Relaxed structures: R-3 NiTiO3(0001) on P63mc CdSe(0001)A

3 cells of NiTiO3(0001) on 4 of CdSe(0001)A, with [1-100] along [11-20]; the film is strained by −0.4% and −0.4% in the plane and +0.6% along its normal. The learned potential PET-MAD placed the film on the substrate, for up to three pairs of terminations. DFT then relaxed up to 6 Å on each side of the interface, with the rest of the substrate held and the rest of the film rigid, and the same atoms of each slab alone.

The interface (28 Cd, 24 Ni, 72 O, 28 Se and 24 Ti atoms), relaxed in r2SCAN+rVV10:
176
Lattice="8.6569 0 0 -4.3285 7.4971 0 0 0 56" pbc="T T F"
Cd 6.493 3.735 7.216
Se 2.168 1.248 8.01
Se 6.497 1.343 8.245
Se -0.092 4.949 8.231
Se 4.42 4.94 8.25
Cd 2.167 6.235 8.91
Cd 0.19 2.4 9.213
Cd 4.155 2.378 9.215
Cd -2.165 6.456 9.214
Se 2.164 6.247 11.629
Se 0.008 2.495 11.833
Se 4.32 2.494 11.835
Se -2.165 6.257 11.835
Cd 2.164 1.25 12.639
Cd 6.493 1.25 12.639
Cd 0 4.998 12.639
Cd 4.329 4.998 12.639
Se 2.164 1.25 15.292
Se 6.493 1.25 15.292
Se 0 4.998 15.292
Se 4.329 4.998 15.292
Cd 0 2.499 16.164
Cd 4.329 2.499 16.164
Cd -2.164 6.248 16.164
Cd 2.164 6.248 16.164
Se 0 2.499 18.816
Se 4.329 2.499 18.816
Se -2.164 6.248 18.816
Se 2.164 6.248 18.816
Cd 2.164 1.25 19.688
Cd 6.493 1.25 19.688
Cd 0 4.998 19.688
Cd 4.329 4.998 19.688
Se 2.164 1.25 22.34
Se 6.493 1.25 22.34
Se 0 4.998 22.34
Se 4.329 4.998 22.34
Cd 0 2.499 23.212
Cd 4.329 2.499 23.212
Cd -2.164 6.248 23.212
Cd 2.164 6.248 23.212
Se 2.168 6.237 25.823
Se -0.03 2.543 25.88
Se 4.4 2.494 25.881
Se -2.187 6.184 25.88
Cd 2.169 1.243 26.507
Cd 6.532 1.177 26.829
Cd 0.038 5.05 26.828
Cd 4.261 4.992 26.826
Se 2.185 1.233 29.215
Se 6.632 0.975 29.462
Se 4.053 5.023 29.462
Se 0.186 5.213 29.46
Cd 4.59 2.485 30.029
Cd -0.087 2.692 30.03
Cd -2.271 6.024 30.037
Ni 2.193 6.238 31.162
Ni 2.194 1.238 31.61
O 3.78 2.112 32.246
O 0.645 2.177 32.247
O -2.173 6.925 32.247
O 6.464 1.971 32.343
O 2.126 4.528 32.284
O -0.575 4.57 32.344
O 5.022 4.672 32.342
O 3.708 7.033 32.283
O 0.748 7.15 32.283
Ti 7.943 1.16 33.086
Ti 3.58 3.797 33.086
Ti -0.612 6.257 33.086
Ni -2.135 3.738 33.166
Ti 5.101 1.201 33.567
Ti 0.774 3.775 33.567
Ti 5.036 6.238 33.567
O 3.697 0.276 34.462
O 0.608 0.418 34.462
O 6.593 0.527 34.51
O -0.672 2.825 34.459
O 5.001 2.928 34.458
O 2.277 3.022 34.462
O 3.706 5.282 34.51
O 0.611 5.405 34.51
O -2.075 5.461 34.459
Ni 2.194 1.239 35.432
Ni 2.194 6.237 35.448
Ni -2.134 3.738 35.583
Ni -0.692 1.243 35.888
Ni 3.641 3.736 35.888
Ni -0.695 6.235 35.888
O 3.562 1.896 36.853
O 0.941 2.095 36.851
O 6.408 2.225 36.853
O -0.767 4.396 36.853
O 5.27 4.594 36.851
O 2.079 4.724 36.853
O 3.562 6.895 36.853
O 0.941 7.093 36.851
O -2.249 7.223 36.853
Ti 5.08 1.239 37.693
Ti 0.751 3.738 37.693
Ti -3.577 6.237 37.693
Ti 2.194 1.238 38.272
Ti -2.135 3.737 38.272
Ti 2.194 6.237 38.272
O 0.867 0.253 39.113
O 6.331 0.383 39.112
O 3.712 0.582 39.112
O 5.195 2.752 39.113
O 2.002 2.882 39.112
O -0.616 3.081 39.112
O 0.866 5.251 39.113
O -2.326 5.381 39.112
O 3.712 5.58 39.112
Ni -0.692 1.239 40.022
Ni 3.636 3.738 40.022
Ni -0.692 6.237 40.022
Ni 5.079 1.239 40.523
Ni 0.751 3.738 40.523
Ni -3.578 6.237 40.523
O 0.676 1.896 41.434
O 6.712 2.095 41.432
O 3.522 2.225 41.434
O 5.005 4.396 41.434
O 2.384 4.594 41.432
O -0.806 4.724 41.434
O 0.676 6.895 41.434
O -1.944 7.093 41.432
O 3.522 7.223 41.434
Ti 2.194 1.239 42.273
Ti -2.134 3.738 42.273
Ti 2.194 6.237 42.273
Ti -0.692 1.238 42.853
Ti 3.637 3.737 42.853
Ti -0.692 6.237 42.853
O 6.638 0.253 43.694
O 3.445 0.383 43.693
O 0.827 0.582 43.693
O 2.309 2.752 43.694
O -0.883 2.882 43.693
O 5.155 3.081 43.693
O -2.019 5.251 43.694
O 3.445 5.381 43.693
O 0.827 5.58 43.693
Ni 5.078 1.239 44.612
Ni 0.75 3.738 44.612
Ni -3.579 6.237 44.612
Ni 2.193 1.239 45.161
Ni -2.135 3.738 45.161
Ni 2.193 6.237 45.161
O 6.46 1.951 46.111
O 3.775 2.077 46.108
O 0.679 2.187 46.111
O 2.131 4.45 46.111
O -0.553 4.576 46.108
O 5.007 4.686 46.111
O -2.197 6.949 46.111
O 3.775 7.075 46.108
O 0.679 7.185 46.111
Ti -0.692 1.238 46.983
Ti 3.637 3.737 46.983
Ti -0.692 6.236 46.983
Ti 5.08 1.238 47.484
Ti 0.751 3.737 47.484
Ti -3.577 6.236 47.484
O 3.767 0.272 48.325
O 0.569 0.36 48.326
O 6.574 0.585 48.324
O -0.562 2.771 48.325
O 4.897 2.859 48.326
O 2.246 3.083 48.324
O 3.767 5.27 48.325
O 0.569 5.358 48.326
O -2.083 5.583 48.324
Ni 2.194 1.238 48.707
Ni -2.135 3.737 48.707
Ni 2.194 6.236 48.707

The strained slab of R-3 NiTiO3(0001) alone (24 Ni, 72 O and 24 Ti atoms), relaxed in r2SCAN+rVV10:
120
Lattice="8.6569 0 0 -4.3285 7.4971 0 0 0 30.24" pbc="T T F"
Ni 2.193 1.237 6.671
Ni -2.135 3.736 6.671
Ni 2.193 6.236 6.671
O 6.467 1.951 7.13
O 3.767 2.082 7.13
O 0.676 2.178 7.13
O 2.138 4.451 7.13
O -0.562 4.581 7.13
O 5.004 4.677 7.13
O -2.19 6.95 7.13
O 3.767 7.08 7.13
O 0.676 7.176 7.13
Ti -0.692 1.238 7.953
Ti 3.636 3.737 7.953
Ti -0.692 6.236 7.953
Ti 5.079 1.238 8.469
Ti 0.751 3.737 8.469
Ti -3.578 6.236 8.469
O 3.702 0.284 9.332
O 0.615 0.408 9.332
O 6.594 0.522 9.332
O -0.626 2.783 9.332
O 4.943 2.907 9.332
O 2.265 3.021 9.332
O 3.702 5.282 9.332
O 0.615 5.406 9.332
O -2.063 5.52 9.332
Ni 2.195 1.238 10.295
Ni -2.134 3.737 10.295
Ni 2.195 6.236 10.295
Ni -0.691 1.238 10.753
Ni 3.638 3.737 10.753
Ni -0.691 6.236 10.753
O 3.563 1.895 11.701
O 0.942 2.094 11.698
O 6.409 2.224 11.701
O -0.765 4.394 11.701
O 5.271 4.593 11.698
O 2.08 4.723 11.701
O 3.563 6.893 11.701
O 0.942 7.092 11.698
O -2.248 7.222 11.701
Ti 5.081 1.237 12.54
Ti 0.753 3.737 12.54
Ti -3.576 6.236 12.54
Ti 2.195 1.237 13.119
Ti -2.133 3.736 13.119
Ti 2.195 6.235 13.119
O 0.868 0.252 13.961
O 6.332 0.382 13.959
O 3.714 0.581 13.96
O 5.196 2.751 13.961
O 2.004 2.881 13.959
O -0.615 3.08 13.96
O 0.868 5.25 13.961
O -2.325 5.38 13.959
O 3.714 5.579 13.96
Ni -0.691 1.238 14.87
Ni 3.638 3.737 14.87
Ni -0.691 6.236 14.87
Ni 5.081 1.238 15.371
Ni 0.752 3.737 15.371
Ni -3.576 6.236 15.371
O 0.677 1.895 16.282
O 6.714 2.094 16.279
O 3.523 2.224 16.282
O 5.006 4.394 16.282
O 2.385 4.593 16.279
O -0.805 4.723 16.282
O 0.678 6.893 16.282
O -1.943 7.092 16.279
O 3.523 7.222 16.282
Ti 2.195 1.237 17.121
Ti -2.133 3.737 17.121
Ti 2.195 6.236 17.121
Ti -0.691 1.237 17.7
Ti 3.638 3.736 17.7
Ti -0.691 6.235 17.7
O 6.639 0.252 18.541
O 3.446 0.382 18.54
O 0.828 0.581 18.541
O 2.311 2.751 18.541
O -0.882 2.881 18.54
O 5.157 3.08 18.541
O -2.018 5.25 18.541
O 3.447 5.38 18.54
O 0.828 5.579 18.541
Ni 5.08 1.238 19.459
Ni 0.751 3.737 19.459
Ni -3.577 6.236 19.459
Ni 2.195 1.238 20.009
Ni -2.134 3.737 20.009
Ni 2.195 6.236 20.009
O 6.461 1.949 20.958
O 3.776 2.076 20.956
O 0.68 2.186 20.959
O 2.133 4.448 20.958
O -0.552 4.575 20.956
O 5.009 4.685 20.959
O -2.196 6.947 20.958
O 3.776 7.074 20.956
O 0.68 7.184 20.959
Ti -0.69 1.237 21.831
Ti 3.638 3.736 21.831
Ti -0.69 6.235 21.831
Ti 5.081 1.237 22.332
Ti 0.753 3.736 22.332
Ti -3.576 6.235 22.332
O 3.768 0.271 23.172
O 0.57 0.359 23.174
O 6.576 0.583 23.172
O -0.56 2.77 23.172
O 4.899 2.858 23.174
O 2.247 3.082 23.172
O 3.768 5.269 23.172
O 0.57 5.357 23.174
O -2.081 5.581 23.172
Ni 2.195 1.237 23.554
Ni -2.134 3.736 23.554
Ni 2.195 6.235 23.554

The interface (28 Cd, 24 Ni, 72 O, 28 Se and 24 Ti atoms), relaxed in r2SCAN+rVV10:
176
Lattice="8.6569 0 0 -4.3285 7.4971 0 0 0 57.6" pbc="T T F"
Se 2.164 1.189 7.04
Se -0.056 5.033 7.043
Se 4.388 5.036 7.044
Cd 0.44 2.755 8.124
Cd 3.894 2.754 8.118
Cd 2.164 5.75 8.117
Cd -2.161 6.254 8.129
Se -0.002 2.505 10.717
Se 4.327 2.504 10.714
Se 2.164 6.253 10.712
Se -2.165 6.254 10.787
Cd 2.163 1.253 11.607
Cd 6.491 1.254 11.6
Cd -0.002 5.006 11.606
Cd 4.331 5.004 11.606
Se 2.164 1.25 14.255
Se 6.493 1.25 14.255
Se 0 4.998 14.255
Se 4.329 4.998 14.255
Cd 0 2.499 15.127
Cd 4.329 2.499 15.127
Cd -2.164 6.248 15.127
Cd 2.164 6.248 15.127
Se 0 2.499 17.78
Se 4.329 2.499 17.78
Se -2.164 6.248 17.78
Se 2.164 6.248 17.78
Cd 2.164 1.25 18.652
Cd 6.493 1.25 18.652
Cd 0 4.998 18.652
Cd 4.329 4.998 18.652
Se 2.164 1.25 21.304
Se 6.493 1.25 21.304
Se 0 4.998 21.304
Se 4.329 4.998 21.304
Cd 0 2.499 22.176
Cd 4.329 2.499 22.176
Cd -2.164 6.248 22.176
Cd 2.164 6.248 22.176
Se 0 2.499 24.829
Se 4.329 2.499 24.829
Se -2.164 6.248 24.829
Se 2.164 6.248 24.829
Cd 2.141 1.239 25.623
Cd 6.511 1.239 25.611
Cd 4.327 5.024 25.621
Cd -0.003 4.999 25.987
Se 2.145 1.23 28.244
Se 6.523 1.227 28.229
Se 4.323 5.012 28.241
Cd 4.337 2.486 28.405
Se -0.005 4.992 28.835
Cd 0.003 2.285 29.469
Cd -2.348 6.34 29.471
Cd 2.338 6.343 29.467
Se 4.324 7.487 30.959
Ni 0.041 0.006 33.449
Ni 4.369 2.505 33.646
Ni 0.04 5.004 33.64
O 5.89 1.564 34.068
O 2.793 1.659 34.068
O 0.095 1.766 34.116
O 1.559 4.065 34.066
O -1.533 4.158 34.065
O 4.423 4.293 34.067
O -2.791 6.577 34.116
O 2.818 6.67 34.116
O 0.094 6.789 34.065
Ti 2.92 0.003 34.906
Ti -1.396 2.501 34.905
Ti 2.927 5.012 34.905
Ti 5.821 0.004 35.414
Ti 1.477 2.498 35.415
Ti -2.848 5.013 35.415
O 4.299 0.721 36.273
O 1.629 0.841 36.288
O 7.18 0.964 36.287
O -0.032 3.226 36.276
O 5.949 3.336 36.273
O 2.859 3.458 36.273
O 4.298 5.71 36.287
O 1.616 5.831 36.276
O -1.464 5.955 36.276
Ni 0.04 0.006 37.226
Ni 4.369 2.505 37.225
Ni 0.04 5.004 37.231
Ni 2.93 0.008 37.69
Ni -1.406 2.507 37.69
Ni 2.926 5 37.69
O 0.155 1.519 38.623
O 5.622 1.649 38.623
O 3.001 1.848 38.62
O 4.483 4.018 38.623
O 1.293 4.148 38.623
O -1.327 4.347 38.62
O 0.155 6.517 38.623
O -3.035 6.647 38.623
O 3.001 6.846 38.62
Ti 5.812 0.006 39.462
Ti 1.484 2.505 39.462
Ti -2.845 5.004 39.462
Ti 0.041 0.005 40.041
Ti 4.369 2.504 40.041
Ti 0.041 5.003 40.041
O 7.178 0.661 40.881
O 4.559 0.862 40.882
O 1.369 0.992 40.882
O 2.85 3.16 40.881
O 0.231 3.361 40.882
O 5.697 3.491 40.882
O -1.478 5.66 40.881
O 4.559 5.86 40.882
O 1.369 5.99 40.882
Ni 2.926 0.005 41.792
Ni -1.403 2.505 41.792
Ni 2.926 5.003 41.792
Ni 5.812 0.005 42.293
Ni 1.483 2.504 42.293
Ni -2.845 5.003 42.293
O 3.041 1.519 43.204
O -0.15 1.649 43.204
O 5.887 1.848 43.201
O -1.288 4.018 43.204
O 4.179 4.148 43.204
O 1.558 4.347 43.201
O 3.041 6.517 43.204
O -0.15 6.647 43.204
O -2.77 6.846 43.201
Ti 0.041 0.006 44.043
Ti 4.369 2.505 44.043
Ti 0.041 5.004 44.043
Ti 2.926 0.005 44.622
Ti -1.402 2.504 44.622
Ti 2.926 5.003 44.622
O 1.407 0.661 45.462
O 7.445 0.862 45.463
O 4.254 0.992 45.463
O 5.736 3.16 45.462
O 3.116 3.361 45.463
O -0.074 3.491 45.463
O 1.407 5.66 45.462
O -1.212 5.86 45.463
O 4.254 5.99 45.463
Ni 5.811 0.005 46.381
Ni 1.482 2.504 46.381
Ni -2.846 5.003 46.381
Ni 0.04 0.005 46.931
Ni 4.368 2.505 46.931
Ni 0.04 5.003 46.931
O 5.885 1.557 47.88
O 2.79 1.667 47.88
O 0.105 1.794 47.878
O 1.557 4.056 47.88
O -1.538 4.166 47.88
O 4.434 4.293 47.878
O -2.772 6.555 47.88
O 2.79 6.665 47.88
O 0.105 6.792 47.878
Ti 2.927 0.005 48.753
Ti -1.401 2.504 48.753
Ti 2.927 5.003 48.753
Ti 5.813 0.005 49.254
Ti 1.484 2.504 49.254
Ti -2.844 5.003 49.254
O 4.318 0.658 50.096
O 1.664 0.884 50.094
O 7.126 0.973 50.094
O -0.011 3.157 50.096
O 5.993 3.383 50.094
O 2.797 3.472 50.094
O 4.318 5.656 50.096
O 1.664 5.882 50.094
O -1.531 5.971 50.094
Ni 0.041 0.005 50.476
Ni 4.369 2.504 50.476
Ni 0.041 5.003 50.476
